Relaxed structures: In0.25Al0.625Ga0.125As0.625P0.375/In0.3125Ga0.6875As on In0.5625Al0.4375P(001)

Each layer is strained to the substrate's lattice, and an alloy is one quasirandom cell.

Bulk In0.25Al0.625Ga0.125As0.625P0.375, strained in its (001) plane (10 Al, 10 As, 2 Ga, 4 In and 6 P atoms), relaxed in r2SCAN+rVV10:
32
Lattice="8.0624 0 0 0 8.0624 0 0 0 11.3401" pbc="T T T"
In 8.04 0.007 0.679
Al 4.054 0.058 0.725
Ga 7.999 4.022 0.718
Al 4.096 3.983 0.765
As 2 3.922 2.065
As 5.966 0.009 2.246
As 2.096 0.113 2.153
P 6.061 4.013 2.152
Al 1.972 2.039 3.612
Al 6.084 2.078 3.567
In 2.028 6.027 3.594
Al 6.04 5.977 3.552
P 8.045 2.032 4.944
As 4.041 2.045 4.951
As 4.146 6.024 5.098
As 7.955 6.032 5.078
Al 8 0.088 6.346
Al 4.094 0.049 6.389
Al 8.048 3.943 6.387
Al 4.043 3.985 6.43
As 2.004 0.088 7.71
P 6.06 0.108 7.73
P 2.014 3.934 7.685
P 6.048 3.922 7.702
Al 6.033 2.034 9.11
In 6.068 6.028 9.14
Ga 2.029 2.077 9.157
In 1.993 5.981 9.19
As 8.036 2.123 10.504
As 4.062 2.035 10.585
P 8.044 5.934 10.693
As 4.049 6.04 10.784

A superlattice of the two layers (15 Al, 40 As, 18 Ga, 15 In and 8 P atoms), relaxed in r2SCAN:
96
Lattice="8.0624 0 0 0 8.0624 0 0 0 34.633" pbc="T T T"
Al 4.036 0.001 0.748
In 8.055 8.046 0.67
Al 4.073 4.02 0.793
Ga 8.024 4.032 0.753
As 2.003 3.955 2.112
P 6.06 4.028 2.147
As 2.088 0.081 2.176
As 5.973 8.053 2.231
Al 6.078 2.075 3.542
Al 1.974 2.033 3.602
Al 6.043 5.976 3.556
In 2.022 6.032 3.65
As 4.044 2.042 4.934
P 8.039 2.031 4.919
As 4.158 6.024 5.106
As 7.938 6.031 5.091
Al 7.994 0.094 6.327
Al 4.097 0.053 6.374
Al 8.043 3.935 6.37
Al 4.045 3.978 6.418
As 2 0.089 7.678
P 6.061 0.11 7.704
P 2.008 3.934 7.659
P 6.05 3.92 7.682
Al 6.036 2.03 9.074
Ga 2.02 2.074 9.121
In 6.07 6.032 9.108
In 1.986 5.987 9.159
As 4.062 2.033 10.523
As 8.03 2.108 10.467
P 8.039 5.948 10.67
As 4.048 6.045 10.74
In 8.031 0.016 12.017
Al 4.053 0.071 12.005
Al 4.099 3.974 12.033
Ga 7.988 4.015 11.999
As 2.003 3.899 13.305
P 6.05 4.002 13.428
As 2.121 0.14 13.45
As 5.927 0.024 13.561
In 2.057 6.005 14.8
Al 6.006 5.962 14.816
Al 1.992 2.071 14.906
Al 6.063 2.097 14.883
P 8.058 2.038 16.178
As 7.975 6.04 16.215
As 4.029 2.154 16.298
As 4.116 5.928 16.356
In 0.006 0.049 17.752
In 4.027 0.02 17.796
In 0.019 3.996 17.785
Ga 4.025 4.032 17.863
As 5.98 4.092 19.295
As 2.003 0.018 19.424
As 2.091 4.022 19.373
As 6.062 8.002 19.361
Ga 2.029 2.027 20.828
In 6.039 2.034 20.847
Ga 2.018 6.042 20.787
Ga 6.046 6.033 20.755
As 4.052 6.047 22.181
As 8.043 6.034 22.183
As 0.097 2.024 22.322
As 3.937 2.015 22.337
Ga -0.001 4.069 23.65
Ga 4.033 4.075 23.643
Ga 4.034 8.018 23.644
Ga 8.062 8.021 23.651
As 2.019 4.136 25.002
As 2.028 7.956 25.017
As 6.045 4.035 25.062
As 6.034 8.061 25.077
In 2.035 2.024 26.495
Ga 6.031 2.027 26.496
Ga 2.03 6.036 26.482
Ga 6.035 6.038 26.487
As 0.018 6.049 27.832
As 4.015 5.979 27.901
As 7.968 2.002 27.956
As 4.127 2.097 28.027
Ga 4.032 4.081 29.439
In 0.016 4.07 29.495
In 0.021 8.011 29.52
In 4.02 8.025 29.506
As 5.932 4.161 30.932
As 2.143 4.034 31.006
As 6.046 7.926 31.085
As 2.027 0 31.176
In 6.007 2.057 32.423
Ga 2.071 2.071 32.5
Ga 2.068 5.992 32.499
Ga 5.996 5.992 32.518
As 8.061 5.909 33.833
As 0.069 2.14 33.878
As 3.978 2.026 34.025
As 4.032 6.025 33.998
